Relaxed structures from a DFT study of interstitial H near the interface of amorphous HfO2 on amorphous In3GaZn2O8

They can include metastable forms and reference structures, such as a clean host or a free molecule. Learned potentials proposed many of the starting structures, and made any amorphous part.

A periodic cell (Ga20HHf80In60O320Zn40, charge +1), relaxed in HSE06:
521
Lattice="11 11 0 -11 11 0 0 0 26.6804" pbc="T T T"
O 4.338 5.777 0.327
In 1.719 9.243 0.267
O 4.347 16.791 0.329
In 1.717 20.247 0.274
O -5.957 11.04 0.542
O 5.052 11.023 0.527
O -7.521 8.294 0.72
O 3.479 8.286 0.717
Ga 0.828 4.082 0.759
Ga 0.831 15.077 0.753
O -0.495 5.397 0.917
O -0.493 16.395 0.919
In -1.365 1.827 0.959
In -1.357 12.825 0.956
O 0.412 7.783 1.116
Zn -5.939 12.899 1.117
Zn 5.067 12.88 1.107
O 0.407 18.787 1.123
O -3.968 5.314 1.425
Zn -4.098 7.402 1.423
Zn 6.902 7.397 1.423
O -3.97 16.31 1.429
O -3.571 9.675 1.467
O 7.427 9.674 1.472
O -2.143 7.361 1.564
O -2.145 18.358 1.568
In -1.392 9.404 1.792
In -1.392 20.402 1.794
O 0.597 2.595 1.915
O 0.694 10.216 1.896
In -9.105 11.947 1.944
In 1.901 11.944 1.93
O 0.601 13.59 1.912
O 0.695 21.218 1.902
O 1.937 5.069 1.973
In -6.154 9.527 1.965
In 4.85 9.521 1.962
O 1.941 16.069 1.962
In 3.658 6.529 2.106
In 3.659 17.533 2.108
Zn -3.79 11.419 2.295
Zn 7.212 11.415 2.307
In -2.105 5.278 2.35
Ga 0.733 6.465 2.406
O -7.445 13.159 2.44
O 3.559 13.154 2.433
Zn 5.933 15.135 2.431
In -2.103 16.274 2.352
Ga 0.731 17.46 2.403
O -1.77 11.417 2.483
O 9.231 11.416 2.483
O -4.556 13.293 2.516
O 6.444 13.288 2.512
Zn -5.059 15.142 2.457
O -1.83 3.217 2.773
O -5.622 7.634 2.757
O 5.377 7.63 2.758
O -1.826 14.214 2.773
O -7.894 10.413 2.928
O 3.107 10.412 2.92
Zn 3.02 3.825 3.277
O 2.116 7.367 3.268
Zn 3.023 14.822 3.267
O 2.115 18.363 3.268
O 4.601 5.044 3.448
O 4.605 16.042 3.438
O -5.236 10.713 3.55
O 5.761 10.71 3.552
O -0.51 5.98 3.656
In 1.52 9.259 3.692
O -0.511 16.98 3.657
In 1.52 20.254 3.695
Zn 4.201 11.848 3.847
Zn -6.795 11.851 3.847
O -0.755 9.104 3.883
O -0.756 20.106 3.885
In -0.002 3.36 4
Zn -3.232 13.441 3.971
Zn 7.763 13.446 3.969
In 0 14.352 4.003
O -3.107 5.636 4.239
O -3.112 16.633 4.239
O 0.649 1.289 4.307
O 0.647 12.283 4.311
In -1.074 11.122 4.522
In 9.929 11.125 4.521
In -5.244 6.585 4.657
In 5.752 6.59 4.663
In -1.78 7.396 4.666
In -1.782 18.396 4.663
O 1.843 3.99 4.764
O 1.845 14.995 4.752
O -3.737 8.103 4.872
O 7.262 8.104 4.874
O -3.006 11.681 4.946
O 7.996 11.683 4.944
In -4.386 9.941 5.324
In 6.616 9.944 5.325
O -7.546 12.32 5.506
O 3.449 12.316 5.505
O -1.203 3.682 5.64
O -1.205 14.677 5.64
O 3.813 6.912 5.674
O -9.173 9.296 5.744
O 1.826 9.306 5.741
O -3.943 14.1 5.68
O 7.064 14.1 5.682
O 3.816 17.906 5.67
Ga -2.916 15.657 5.848
Ga -2.914 4.661 5.85
In 2.591 5.265 6.216
In -9.488 12.121 6.248
In 2.59 16.26 6.212
O -4.69 5.516 6.344
O -6.281 9.711 6.321
O 4.723 9.71 6.324
In 1.508 12.107 6.254
O -4.694 16.519 6.349
O -1.112 7.911 6.549
Ga -7.666 8.466 6.509
Ga 3.331 8.474 6.51
O -0.375 11.019 6.53
O 10.636 11.024 6.527
O -1.117 18.914 6.546
Ga -6.758 11.407 6.909
Ga 4.238 11.406 6.909
In -3.395 12.428 6.949
Zn -5.502 14.601 6.865
Zn 5.499 14.595 6.859
Zn 0.295 9.163 6.972
In 7.613 12.43 6.95
Zn 0.296 20.162 6.971
O -3.588 10.365 7.209
O 7.427 10.366 7.206
O -5.452 12.577 7.403
O 5.553 12.57 7.392
O 3.823 4.258 7.488
O -2.198 5.302 7.456
O 1.009 5.505 7.48
O 3.825 15.253 7.482
O -2.201 16.298 7.451
O 1.013 16.495 7.484
In -0.434 3.965 7.655
In -0.438 14.959 7.661
O 0.838 2.24 7.923
Ga -1.858 7.035 7.939
O -8.279 11.288 7.913
O 2.721 11.279 7.914
O 0.831 13.234 7.918
Ga -1.865 18.03 7.93
O -1.93 2.304 8.072
O -1.941 13.302 8.07
Zn -4.628 6.047 8.16
O 2.804 8.108 8.243
Zn -4.636 17.053 8.167
O 2.814 19.1 8.244
In -0.716 11.571 8.566
In 10.296 11.573 8.562
O -3.467 7.551 8.741
O 7.53 7.55 8.74
O -4.672 15.084 8.807
O 6.329 15.074 8.797
O 0.459 9.757 8.862
O 0.467 20.761 8.861
Zn 1.462 6.724 8.962
Zn 1.467 17.706 8.97
In 7.022 9.649 9.081
In -3.983 9.659 9.091
O -0.599 7.015 9.289
Zn -8.853 12.913 9.336
O -0.61 18.002 9.276
Zn -5.593 12.321 9.415
Zn 5.411 12.314 9.402
Zn 2.119 12.918 9.352
In 4.305 4.468 9.527
In -8.389 9.777 9.513
In 2.597 9.777 9.523
In 4.302 15.45 9.523
O -6.004 10.388 9.581
O 5.017 10.38 9.577
In -2.991 3.355 9.743
O -1.981 10.036 9.741
O 9.029 10.033 9.737
O -3.728 12.248 9.735
O 7.279 12.259 9.723
In -2.989 14.349 9.743
O -0.971 4.232 9.782
O -5.72 6.398 9.817
O 5.267 6.421 9.829
O -0.979 15.223 9.787
O 3.975 13.444 9.882
O -7.023 13.463 9.895
O 2.661 5.66 10.225
O 2.666 16.643 10.246
Ga -0.513 19.783 10.242
Ga -0.512 8.798 10.256
O -0.585 1.179 10.521
O -0.592 12.193 10.517
O 1.317 8.032 10.707
O -8.675 11.441 10.738
O 2.305 11.434 10.74
O 1.29 19.011 10.673
Ga -1.207 5.901 10.773
Ga -1.208 16.893 10.768
In -3.992 7.043 10.979
In 7 7.052 10.986
In 3.774 7.183 11.123
In 3.804 18.159 11.105
O 1.639 2.957 11.211
O -2.992 5.253 11.167
O -4.379 9.057 11.158
O 6.654 9.074 11.171
In 8.498 11.567 11.235
O 1.636 13.943 11.178
O -2.997 16.27 11.17
O -1.851 7.654 11.327
In -2.491 11.579 11.254
O -1.828 18.664 11.323
In -0.402 3.026 11.536
O -7.454 9.114 11.521
O 3.566 9.143 11.539
Ga -5.863 10.114 11.539
Ga 5.159 10.122 11.536
In -0.404 14.021 11.579
O -2.481 2.692 11.767
Zn -10.245 11.376 11.817
Zn 0.741 11.382 11.839
O -2.501 13.703 11.764
In -7.454 12.916 11.929
In 3.554 12.9 11.916
O 4.016 4.062 12.125
In 2.019 4.811 12.065
O -0.217 9.685 12.074
O 4.046 15.041 12.108
In 2.036 15.754 12.096
O -0.171 20.683 12.129
O -0.131 5.235 12.164
O -5.611 11.87 12.236
O 5.425 11.875 12.223
O -0.124 16.223 12.154
O -5.592 6.729 12.538
O 5.396 6.742 12.546
In 1.329 19.253 12.727
In 1.317 8.34 12.775
Zn -2.94 4.199 12.908
Zn -2.983 15.201 12.901
O -2.957 10.703 13.034
O 8.108 10.725 13.048
In -1.904 8.804 13.075
In -1.872 19.786 13.086
O -0.138 1.522 13.161
O 2.581 6.604 13.159
O -0.191 12.506 13.157
O 2.61 17.563 13.157
Ga 4.955 5.093 13.278
Ga 4.986 16.07 13.26
O -8.417 12.003 13.592
O 2.613 12.003 13.562
O -5.814 9.838 13.66
O 5.204 9.853 13.668
O -4.631 15.088 13.813
O 6.41 15.093 13.81
O -0.295 18.465 13.843
O -0.32 7.525 13.858
O 1.222 14.915 13.939
O 1.27 4.01 13.957
Zn -5.139 8.032 13.982
Zn 5.868 8.046 13.975
O -3.277 7.733 14.101
O 7.73 7.75 14.102
Hf -4.666 11.407 14.218
Hf 6.348 11.419 14.217
Zn -7.624 10.355 14.348
Zn 3.375 10.369 14.331
O -1.751 4.529 14.413
Hf -0.041 5.633 14.37
O -1.823 15.585 14.407
Hf -0.043 16.552 14.352
H 0.596 21.16 14.515
Hf 1.22 2.18 14.626
O 2.227 8.777 14.645
Zn 9.699 11.826 14.579
O 2.216 19.767 14.601
Zn -1.238 11.737 14.704
Hf 1.18 13.015 14.684
O 4.3 5.304 15.014
O 4.316 16.289 14.99
O -5.809 12.922 15.107
O 5.217 12.928 15.101
Hf 3.127 7.01 15.34
Hf 3.12 17.971 15.287
O 0.281 21.609 15.305
O 0.478 10.959 15.394
O -2.955 11.448 15.407
O 8.057 11.48 15.399
Zn -2.726 6.733 15.594
Zn -2.725 17.72 15.575
O -0.502 2.352 15.676
O -6.138 7.967 15.672
O 4.891 7.978 15.67
O -0.572 13.443 15.66
O 1.467 5.942 15.812
Hf -5.201 14.898 15.785
Hf 5.831 14.903 15.783
O 1.481 16.904 15.798
O -1.005 5.954 16.24
O -5.203 10.742 16.167
O 5.852 10.759 16.18
O -8.56 13.372 16.228
O 2.454 13.376 16.229
O -1.003 16.94 16.237
O -7.976 10.733 16.289
O 3.113 10.725 16.287
Hf -1.699 3.842 16.436
O -4.077 5.478 16.391
O -3.536 13.812 16.4
O 7.507 13.828 16.39
Hf -1.763 14.862 16.432
O -4.056 16.447 16.388
Hf 1.367 9.749 16.676
Hf -9.587 9.602 16.829
Hf -6.686 12.196 16.85
Hf 4.344 12.212 16.849
O 7.644 7.937 17.076
O -3.365 7.952 17.07
Hf -5.202 8.923 17.201
Hf 5.812 8.935 17.2
O 2.446 18.852 17.224
O 2.479 7.836 17.257
Hf -3.218 11.932 17.334
Hf 7.793 11.93 17.327
O -6.381 14.385 17.344
O 4.659 14.392 17.341
O -0.21 8.299 17.384
O -0.217 19.253 17.436
O 0.155 4.107 17.58
O 0.138 15.122 17.589
Hf 0.606 17.354 17.626
Hf 0.655 6.437 17.65
O -1.534 10.702 17.676
O 9.482 10.696 17.688
Hf 2.035 3.315 17.92
Hf 2.029 14.316 17.909
O -1.741 2.098 18.238
O -2.347 4.667 18.188
O -1.758 13.096 18.244
O -2.354 15.675 18.215
Hf -1.962 8.825 18.348
O -5.069 12.271 18.32
O 5.951 12.278 18.32
Hf -3.907 6.021 18.356
O 5.311 7.396 18.433
Hf -3.916 17.028 18.353
Hf -1.971 19.818 18.373
O -5.684 7.398 18.452
O -6.513 9.898 18.529
O 4.5 9.902 18.524
O -3.791 10.038 18.515
O 7.223 10.034 18.52
O -9.715 10.639 18.518
O 1.288 10.685 18.473
O 2.184 5.188 18.709
O -7.644 12.867 18.683
O 3.367 12.891 18.681
O 2.173 16.196 18.692
O 0.902 2.13 19.125
O 0.899 13.149 19.12
Hf -0.509 11.579 19.232
Hf -0.523 0.582 19.258
O -5.023 15.803 19.309
O 5.992 15.802 19.321
Hf -0.941 3.698 19.434
Hf 3.628 8.157 19.399
Hf -0.941 14.691 19.437
O -0.306 5.883 19.498
O -2.643 7.201 19.498
Hf -7.315 8.162 19.49
Hf -5.763 13.996 19.453
Hf 5.247 13.995 19.455
O -0.301 16.897 19.51
O -2.654 18.195 19.513
O 1.512 7.73 19.743
O 1.569 18.757 19.801
O -0.98 9.505 19.999
Hf -5.107 10.715 20.029
Hf 5.898 10.7 20.036
O -0.98 20.501 20.02
Hf -8.504 11.701 20.13
Hf 2.502 11.684 20.094
O -4.174 13.442 20.51
O 6.835 13.441 20.513
Hf 1.538 5.793 20.637
Hf 1.548 16.8 20.637
O -1.175 1.967 20.705
O -2.293 4.519 20.711
O 3.632 6.569 20.657
O 2.72 9.723 20.742
O -6.485 12.048 20.739
O 4.52 12.039 20.726
O -1.161 12.958 20.703
O -2.281 15.51 20.729
O 3.661 17.523 20.663
O -8.271 9.757 20.799
O -5.935 9.03 20.923
O 5.071 9.033 20.905
O 0.486 4.006 21.033
O -10.371 11.21 21.024
O 0.643 11.2 21.001
O 0.497 15.009 21.029
Hf -1.691 6.353 21.141
Hf 0.711 9.086 21.192
O -6.699 14.697 21.152
O 4.319 14.689 21.166
Hf -1.688 17.35 21.151
Hf 0.718 20.094 21.217
O -3.688 10.633 21.381
O 7.329 10.633 21.381
O -8.704 12.949 21.74
O 2.309 12.935 21.717
O 0.116 6.993 21.873
O 0.12 17.994 21.883
Hf -3.508 14.494 21.997
Hf 7.498 14.494 21.996
Hf 0.306 2.167 22.099
O -2.948 7.615 22.101
Hf 0.328 13.162 22.079
O -2.943 18.614 22.108
Hf 4.399 5.504 22.234
Hf 4.402 16.489 22.263
O -4.579 5.214 22.397
O -4.583 16.215 22.388
O 2.262 5.645 22.534
O 2.263 16.646 22.539
Hf 3.908 9.144 22.602
Hf -7.1 9.168 22.644
Hf -2.781 9.529 22.665
Hf 8.221 9.528 22.671
Hf 4.163 13.148 22.661
Hf -6.842 13.168 22.671
O 1.969 8.571 22.82
O -0.767 9.409 22.795
O 1.97 19.575 22.849
O -0.763 20.405 22.812
O -2.129 5.364 23.067
O 4.216 11.038 23.12
O -6.79 11.064 23.142
O -2.134 16.365 23.076
O -2.087 2.624 23.272
O -6.206 7.389 23.282
O 4.803 7.378 23.27
O -4.802 13.368 23.26
O 6.206 13.364 23.255
O -2.105 13.625 23.279
O 4.043 4.063 23.639
O 0.598 0.694 23.732
O 0.602 11.688 23.717
O 4.039 15.043 23.654
O 0.432 3.268 23.827
Hf -3.72 6.589 23.804
Hf 1.359 6.875 23.826
O 0.428 14.259 23.817
Hf -3.727 17.591 23.806
Hf 1.354 17.87 23.832
O -2.375 10.918 24.245
O 8.627 10.919 24.248
O -3.703 8.649 24.264
O 7.288 8.652 24.267
Hf -1.279 4.229 24.558
O 3.211 12.82 24.562
O -7.783 12.852 24.582
Hf -1.28 15.221 24.556
Hf -0.478 10.258 24.687
Hf -3.457 12.708 24.676
Hf 7.548 12.704 24.67
Hf -0.48 21.257 24.702
O 3.756 9.206 24.846
O -0.056 5.923 24.909
O -7.239 9.226 24.861
O -4.855 11.202 24.95
O 6.143 11.204 24.941
O -0.058 16.916 24.915
O -5.235 5.815 24.999
O 5.766 5.813 25.005
O 2.818 6.315 25.043
O 2.819 17.316 25.048
O 0.599 8.517 25.239
Hf 1.17 1.914 25.271
Hf -6.864 11.145 25.288
Hf 4.134 11.12 25.268
Hf 1.175 12.909 25.257
O 0.595 19.514 25.251
O -2.967 3.515 25.47
O -2.567 6.24 25.476
O -2.961 14.514 25.484
O -2.572 17.251 25.48
Hf 3.848 4.341 25.608
Hf -6.5 7.406 25.595
Hf 4.498 7.398 25.595
Hf 3.85 15.351 25.619
Hf -3.69 9.901 26.075
Hf 7.3 9.903 26.08
O -0.148 0.581 26.203
O -0.411 3.13 26.211
O -1.69 9.158 26.215
O -0.143 11.579 26.189
O -0.403 14.128 26.207
O -1.697 20.16 26.22
O 2.158 3.527 26.287
Zn -4.237 4.692 26.304
O 2.164 14.517 26.28
Zn -4.242 15.688 26.31
Hf -0.963 7.12 26.364
O -5.732 14.192 26.402
O 5.265 14.205 26.422
Hf -0.967 18.118 26.368
O -8.621 11.305 26.514
O 2.385 11.295 26.508
O -4.945 8.313 26.552
O 6.051 8.31 26.557
O -3.035 11.969 26.626
O 7.959 11.972 26.625
